Relaxed structures from a DFT study of CH3CH(CH3)NH2 adsorbed on Ni/Si-terminated NiSi(010) (axes b < a < c)

They can include metastable forms and reference structures, such as a clean host or a free molecule. Learned potentials proposed many of the starting structures, and made any amorphous part.

A slab (C3H9NNi40Si40), relaxed in rev-vdW-DF2 with the first 32 atoms held:
93
Lattice="11.2008 0 0 -5.6004 10.3126 0 0 0 25" pbc="T T F"
Ni 1.742 0.04 6
Ni 7.342 0.04 6
Si -0.473 0.931 6
Si 5.128 0.931 6
Ni 1.058 2.618 6
Ni 6.659 2.618 6
Si 3.273 3.509 6
Si 8.873 3.509 6
Ni 1.742 5.196 6
Ni 7.343 5.196 6
Si -0.473 6.087 6
Si 5.128 6.087 6
Ni 1.058 7.774 6
Ni 6.659 7.774 6
Si -2.328 8.666 6
Si 3.273 8.666 6
Si 2.328 1.647 7.682
Si 7.928 1.647 7.682
Ni -1.058 2.538 7.682
Ni 4.542 2.538 7.682
Si 0.473 4.225 7.682
Si 6.073 4.225 7.682
Ni -1.742 5.117 7.682
Ni 3.858 5.117 7.682
Si -3.273 6.803 7.682
Si 2.328 6.803 7.682
Ni -1.058 7.695 7.682
Ni 4.542 7.695 7.682
Si 0.473 9.382 7.682
Si 6.073 9.382 7.682
Ni -1.742 10.273 7.682
Ni 3.858 10.273 7.682
Si -0.464 0.949 9.339
Ni 1.061 2.633 9.347
Ni 6.648 2.625 9.345
Si 3.268 3.513 9.342
Si 8.854 3.512 9.336
Ni 1.75 5.203 9.344
Si 5.152 6.096 9.345
Si 3.249 8.672 9.339
Ni 1.754 0.045 9.369
Ni 7.33 0.049 9.36
Si 5.121 0.92 9.372
Ni 7.354 5.208 9.351
Si -0.464 6.105 9.353
Ni 1.049 7.79 9.37
Ni 6.679 7.791 9.4
Si -2.307 8.681 9.373
Si 2.346 1.65 11.029
Si 7.914 1.663 11.04
Ni 4.538 2.543 11.016
Ni -1.088 2.553 10.999
Si 0.474 4.214 11.027
Si 6.08 4.212 11.03
Ni -1.713 5.111 11.01
Ni 3.891 5.102 11.006
Si 2.358 6.776 11.023
Ni 4.516 7.696 11.002
Si 5.998 9.421 11.008
Ni 3.837 10.298 10.989
Si -3.233 6.779 11.059
Ni -1.075 7.703 11.09
Si 0.477 9.376 11.078
Ni -1.71 10.283 11.121
Ni 1.653 0.11 12.548
Ni 6.612 7.826 12.484
Ni 7.358 0.088 12.607
Ni 1.051 2.636 12.56
Ni 6.693 2.687 12.608
Ni 1.786 5.193 12.564
Ni 7.342 5.224 12.584
Si -0.334 6.012 12.649
Si 5.204 6.062 12.64
Ni 1.101 7.771 12.561
Si -0.484 0.944 12.681
Si 5.236 0.983 12.689
Si 3.211 3.45 12.683
Si 8.834 3.503 12.688
Si 3.201 8.649 12.65
Si -2.498 8.695 12.659
N -1.663 8.485 14.425
H -0.773 9.016 14.351
H -1.367 7.491 14.472
H 2.08 0.226 14.91
H -4.334 8.087 15.144
H 3.703 0.671 15.503
C 2.836 0.019 15.69
C -2.381 8.86 15.705
H -3.269 6.874 15.898
C -3.568 7.934 15.921
H -1.639 8.69 16.505
H 2.397 0.293 16.66
H -4.022 8.143 16.899

A slab (C3H9NNi40Si40), relaxed in rev-vdW-DF2 with the first 32 atoms held:
93
Lattice="11.2008 0 0 -5.6004 10.3126 0 0 0 25" pbc="T T F"
Ni 1.742 0.04 6
Ni 7.342 0.04 6
Si -0.473 0.931 6
Si 5.128 0.931 6
Ni 1.058 2.618 6
Ni 6.659 2.618 6
Si 3.273 3.509 6
Si 8.873 3.509 6
Ni 1.742 5.196 6
Ni 7.343 5.196 6
Si -0.473 6.087 6
Si 5.128 6.087 6
Ni 1.058 7.774 6
Ni 6.659 7.774 6
Si -2.328 8.666 6
Si 3.273 8.666 6
Si 2.328 1.647 7.682
Si 7.928 1.647 7.682
Ni -1.058 2.538 7.682
Ni 4.542 2.538 7.682
Si 0.473 4.225 7.682
Si 6.073 4.225 7.682
Ni -1.742 5.117 7.682
Ni 3.858 5.117 7.682
Si -3.273 6.803 7.682
Si 2.328 6.803 7.682
Ni -1.058 7.695 7.682
Ni 4.542 7.695 7.682
Si 0.473 9.382 7.682
Si 6.073 9.382 7.682
Ni -1.742 10.273 7.682
Ni 3.858 10.273 7.682
Si -0.448 0.941 9.341
Si 8.873 3.526 9.344
Ni 1.753 5.201 9.345
Ni 7.346 5.208 9.344
Si -0.454 6.088 9.34
Si 5.138 6.095 9.337
Ni 1.048 7.787 9.349
Ni 6.655 7.785 9.348
Si 3.254 8.671 9.347
Ni 1.752 0.051 9.373
Ni 7.327 0.05 9.4
Si 5.115 0.949 9.366
Ni 1.072 2.631 9.36
Ni 6.652 2.63 9.373
Si 3.278 3.498 9.368
Si -2.335 8.676 9.354
Si 8.004 1.683 11.009
Ni -1.036 2.563 11.002
Si 0.493 4.239 11.045
Si 6.049 4.242 11.021
Ni -1.71 5.13 11.013
Ni 3.863 5.127 11.002
Si -3.278 6.782 11.036
Si 2.32 6.793 11.033
Ni -1.088 7.682 11.015
Ni 4.509 7.677 11.011
Si 6.04 9.353 11.025
Ni 3.885 10.277 11.002
Si 2.33 1.653 11.076
Ni 4.511 2.55 11.109
Si 0.432 9.349 11.052
Ni -1.728 10.283 11.07
Ni 7.383 0.085 12.481
Ni 6.729 2.692 12.528
Ni 1.704 0.043 12.554
Si -0.393 0.924 12.645
Si 5.289 0.953 12.629
Ni 1.062 2.673 12.613
Ni 7.335 5.21 12.573
Ni 1.718 5.264 12.611
Ni 1.059 7.806 12.588
Ni 6.613 7.77 12.566
Si -2.47 8.602 12.637
Si 8.862 3.514 12.688
Si 3.192 3.57 12.709
Si 5.174 6.025 12.691
Si -0.423 6.082 12.688
Si 3.196 8.64 12.651
H 3.527 1.235 14.281
N 4.475 0.825 14.397
H -1.286 10.143 14.628
H 5.676 2.414 15.034
H 6.989 0.291 15.205
C 5.221 1.523 15.508
C 6.319 0.605 16.021
H 3.469 2.631 16.171
H 0.29 10.015 16.488
C 4.239 1.962 16.585
H 6.921 1.13 16.776
H 3.741 1.094 17.044
H 4.772 2.508 17.376

A slab (C3H9NNi40Si40), relaxed in rev-vdW-DF2 with the first 32 atoms held:
93
Lattice="11.2008 0 0 -5.6004 10.3126 0 0 0 25" pbc="T T F"
Ni 1.742 0.04 6
Ni 7.342 0.04 6
Si -0.473 0.931 6
Si 5.128 0.931 6
Ni 1.058 2.618 6
Ni 6.659 2.618 6
Si 3.273 3.509 6
Si 8.873 3.509 6
Ni 1.742 5.196 6
Ni 7.343 5.196 6
Si -0.473 6.087 6
Si 5.128 6.087 6
Ni 1.058 7.774 6
Ni 6.659 7.774 6
Si -2.328 8.666 6
Si 3.273 8.666 6
Si 2.328 1.647 7.682
Si 7.928 1.647 7.682
Ni -1.058 2.538 7.682
Ni 4.542 2.538 7.682
Si 0.473 4.225 7.682
Si 6.073 4.225 7.682
Ni -1.742 5.117 7.682
Ni 3.858 5.117 7.682
Si -3.273 6.803 7.682
Si 2.328 6.803 7.682
Ni -1.058 7.695 7.682
Ni 4.542 7.695 7.682
Si 0.473 9.382 7.682
Si 6.073 9.382 7.682
Ni -1.742 10.273 7.682
Ni 3.858 10.273 7.682
Si -0.466 0.951 9.339
Ni 1.061 2.634 9.346
Ni 6.649 2.627 9.346
Si 3.27 3.514 9.343
Si 8.855 3.511 9.337
Ni 1.75 5.202 9.345
Si 5.15 6.093 9.346
Si 3.248 8.672 9.339
Ni 1.753 0.046 9.37
Ni 7.331 0.05 9.36
Si 5.123 0.922 9.37
Ni 7.354 5.207 9.35
Si -0.463 6.102 9.352
Ni 1.049 7.789 9.37
Ni 6.678 7.789 9.401
Si -2.309 8.681 9.37
Si 2.349 1.656 11.025
Si 7.911 1.663 11.042
Ni 4.54 2.542 11.017
Ni -1.09 2.553 11.005
Si 0.474 4.212 11.03
Si 6.081 4.214 11.034
Ni -1.714 5.11 11.011
Ni 3.892 5.103 11.011
Si 2.356 6.775 11.024
Ni 4.514 7.695 11
Si 5.994 9.42 11.004
Ni 3.836 10.3 10.991
Si -3.233 6.775 11.059
Ni -1.073 7.702 11.079
Si 0.475 9.378 11.076
Ni -1.709 10.286 11.115
Ni 1.658 0.111 12.535
Ni 6.608 7.826 12.48
Ni 7.354 0.09 12.607
Ni 1.055 2.636 12.562
Ni 6.686 2.684 12.61
Ni 1.787 5.191 12.565
Ni 7.34 5.228 12.592
Si -0.332 6.014 12.646
Si 5.203 6.067 12.647
Ni 1.098 7.774 12.56
Si -2.497 8.694 12.638
Si 3.199 8.651 12.648
Si -0.477 0.941 12.68
Si 5.227 0.977 12.702
Si 3.214 3.447 12.687
Si 8.826 3.503 12.689
H -1.415 7.452 14.437
N -1.754 8.435 14.424
H -0.895 9.012 14.497
H 2.28 0.325 14.88
H -3.625 8.207 15.311
C -2.668 8.682 15.596
C -2.875 10.176 15.78
H 3.679 0.375 15.989
H 2.041 0.045 16.62
H -1.961 6.92 16.667
C -2.096 7.999 16.832
H -1.123 8.435 17.109
H -2.78 8.13 17.681

A slab (C3H9NNi40Si40), relaxed in rev-vdW-DF2 with the first 32 atoms held:
93
Lattice="11.2008 0 0 -5.6004 10.3126 0 0 0 25" pbc="T T F"
Ni 1.742 0.04 6
Ni 7.342 0.04 6
Si -0.473 0.931 6
Si 5.128 0.931 6
Ni 1.058 2.618 6
Ni 6.659 2.618 6
Si 3.273 3.509 6
Si 8.873 3.509 6
Ni 1.742 5.196 6
Ni 7.343 5.196 6
Si -0.473 6.087 6
Si 5.128 6.087 6
Ni 1.058 7.774 6
Ni 6.659 7.774 6
Si -2.328 8.666 6
Si 3.273 8.666 6
Si 2.328 1.647 7.682
Si 7.928 1.647 7.682
Ni -1.058 2.538 7.682
Ni 4.542 2.538 7.682
Si 0.473 4.225 7.682
Si 6.073 4.225 7.682
Ni -1.742 5.117 7.682
Ni 3.858 5.117 7.682
Si -3.273 6.803 7.682
Si 2.328 6.803 7.682
Ni -1.058 7.695 7.682
Ni 4.542 7.695 7.682
Si 0.473 9.382 7.682
Si 6.073 9.382 7.682
Ni -1.742 10.273 7.682
Ni 3.858 10.273 7.682
Ni 7.35 0.046 9.345
Si -0.45 0.937 9.346
Si 8.848 3.516 9.339
Si -0.466 6.107 9.339
Ni 1.061 7.791 9.347
Ni 6.649 7.783 9.346
Si -2.346 8.668 9.337
Si 3.27 8.67 9.343
Ni 1.754 0.051 9.35
Si 5.137 0.946 9.352
Ni 1.078 2.633 9.401
Ni 6.649 2.633 9.37
Si 3.291 3.525 9.37
Ni 1.753 5.203 9.37
Ni 7.331 5.206 9.36
Si 5.123 6.078 9.37
Si 7.956 1.619 11.025
Ni -1.087 2.539 11
Si 0.393 4.264 11.004
Ni -1.765 5.144 10.991
Si -3.29 6.82 11.042
Si 2.349 6.812 11.025
Ni -1.09 7.709 11.005
Ni 4.54 7.699 11.017
Si 0.474 9.369 11.03
Si 6.081 9.37 11.034
Ni -1.714 10.266 11.011
Ni 3.892 10.259 11.011
Si 2.367 1.619 11.059
Ni 4.528 2.546 11.079
Si 6.076 4.222 11.076
Ni 3.892 5.13 11.115
Ni 1.007 2.67 12.48
Ni 1.657 5.267 12.534
Ni 7.387 0.035 12.565
Ni 1.74 0.071 12.592
Si -0.397 0.91 12.647
Si 5.268 0.858 12.647
Ni 6.698 2.618 12.561
Si 3.103 3.538 12.637
Si 8.8 3.494 12.648
Ni 7.355 5.246 12.607
Ni 1.054 7.792 12.562
Ni 6.686 7.841 12.611
Si -0.478 6.098 12.68
Si 5.228 6.133 12.702
Si 3.214 8.604 12.687
Si -2.375 8.66 12.689
H 4.175 2.294 14.441
N 3.841 3.278 14.426
H 4.702 3.852 14.502
H 2.295 5.496 14.877
H 1.962 3.068 15.299
C 2.921 3.531 15.592
C 2.73 5.027 15.779
H 3.688 5.528 15.995
H 2.042 5.214 16.615
H 3.599 1.758 16.664
C 3.476 2.839 16.831
H 4.452 3.262 17.116
H 2.786 2.976 17.675

A slab (C3H9NNi40Si40), relaxed in rev-vdW-DF2 with the first 32 atoms held:
93
Lattice="11.2008 0 0 -5.6004 10.3126 0 0 0 25" pbc="T T F"
Ni 1.742 0.04 6
Ni 7.342 0.04 6
Si -0.473 0.931 6
Si 5.128 0.931 6
Ni 1.058 2.618 6
Ni 6.659 2.618 6
Si 3.273 3.509 6
Si 8.873 3.509 6
Ni 1.742 5.196 6
Ni 7.343 5.196 6
Si -0.473 6.087 6
Si 5.128 6.087 6
Ni 1.058 7.774 6
Ni 6.659 7.774 6
Si -2.328 8.666 6
Si 3.273 8.666 6
Si 2.328 1.647 7.682
Si 7.928 1.647 7.682
Ni -1.058 2.538 7.682
Ni 4.542 2.538 7.682
Si 0.473 4.225 7.682
Si 6.073 4.225 7.682
Ni -1.742 5.117 7.682
Ni 3.858 5.117 7.682
Si -3.273 6.803 7.682
Si 2.328 6.803 7.682
Ni -1.058 7.695 7.682
Ni 4.542 7.695 7.682
Si 0.473 9.382 7.682
Si 6.073 9.382 7.682
Ni -1.742 10.273 7.682
Ni 3.858 10.273 7.682
Si 5.133 0.95 9.339
Ni 1.049 2.625 9.345
Ni 6.66 2.633 9.34
Si 3.256 3.511 9.339
Si 8.869 3.513 9.341
Ni 7.351 5.202 9.345
Si -0.45 6.093 9.346
Si -2.349 8.675 9.341
Ni 1.73 0.05 9.36
Ni 7.354 0.047 9.372
Si -0.478 0.922 9.37
Ni 1.754 5.206 9.351
Si 5.137 6.103 9.355
Ni 1.078 7.79 9.4
Ni 6.651 7.791 9.376
Si 3.29 8.682 9.37
Si 2.312 1.665 11.044
Si 7.944 1.661 11.025
Ni -1.065 2.54 11.016
Ni 4.513 2.551 11.004
Si 0.478 4.208 11.031
Si 6.081 4.201 11.028
Ni -1.709 5.1 11.01
Ni 3.889 5.11 11.017
Si -3.234 6.776 11.02
Ni -1.08 7.696 11.001
Si 0.396 9.422 11.006
Ni -1.762 10.301 10.997
Si 2.366 6.774 11.057
Ni 4.523 7.71 11.085
Si 6.073 9.388 11.076
Ni 3.888 10.286 11.119
Ni 7.255 0.118 12.535
Ni 1.013 7.825 12.482
Ni 1.752 0.092 12.608
Ni 6.657 2.636 12.575
Ni 1.087 2.684 12.613
Ni 1.74 5.221 12.582
Ni 7.39 5.192 12.563
Si 5.285 6.035 12.611
Si -0.395 6.061 12.645
Ni 6.707 7.782 12.551
Si -2.397 8.655 12.65
Si 5.122 0.944 12.69
Si -0.378 0.983 12.707
Si 8.817 3.444 12.694
Si 3.229 3.498 12.692
Si 3.099 8.703 12.653
H 4.929 8.501 14.264
N 3.909 8.592 14.442
H 3.347 6.595 14.729
H 3.772 9.508 14.895
H 1.36 8.046 15.161
C 3.454 7.49 15.369
H 5.482 6.967 15.96
C 2.1 7.857 15.954
C 4.522 7.239 16.424
H 1.728 7.03 16.574
H 2.176 8.756 16.588
H 4.213 6.41 17.076
H 4.673 8.131 17.054
